Relaxed point defects in Zr3N4 (C2/m)

Each is one defect in a periodic cell, named by the atoms that it adds and removes. Nearby atoms may have rearranged, and its site needn't be the most stable one. Unless it was free, the lattice is the bulk crystal's, which may come from another functional.

One interstitial H atom (HN24Zr18), relaxed in r2SCAN with the lattice free:
43
Lattice="6.569 4.8439 -5.8323 2.4679 9.7003 -11.1334 6.5577 14.5496 -5.8301" pbc="T T T"
N 13.573 25.888 -19.351
Zr 12.225 21.038 -18.375
Zr 12.226 24.26 -18.372
N 10.877 19.417 -17.953
N 10.876 22.652 -17.942
N 12.512 21.023 -16.276
Zr 11.172 19.418 -15.851
Zr 11.176 22.643 -15.808
N 9.849 17.795 -14.84
N 9.853 21.045 -14.823
Zr 8.413 16.153 -14.172
Zr 8.425 19.429 -14.172
Zr 8.481 12.935 -14.01
N 12.333 19.405 -13.791
N 7.008 14.561 -13.501
N 7 17.797 -13.519
Zr 10.963 17.79 -12.929
Zr 5.646 12.958 -12.561
N 9.672 16.175 -12.361
N 9.656 19.417 -12.365
N 4.315 11.325 -12.125
H 12.351 18.136 -11.048
N 11.419 17.819 -10.745
N 5.939 12.952 -10.451
N 5.953 9.723 -10.446
Zr 9.964 16.157 -10.262
Zr 4.603 11.325 -10.022
N 8.638 11.33 -9.32
N 8.647 14.579 -9.331
N 3.276 9.694 -9.009
Zr 7.199 9.717 -8.651
Zr 7.192 12.949 -8.652
Zr 7.209 16.183 -8.661
N 5.786 8.098 -7.97
N 5.762 11.337 -7.971
Zr 4.509 6.466 -6.976
Zr 4.501 9.731 -6.969
N 3.133 8.098 -6.504
N 4.77 6.46 -4.869
N 4.773 9.73 -4.872
Zr 3.357 4.902 -4.441
Zr 3.405 8.104 -4.408
N 2.099 3.251 -3.495
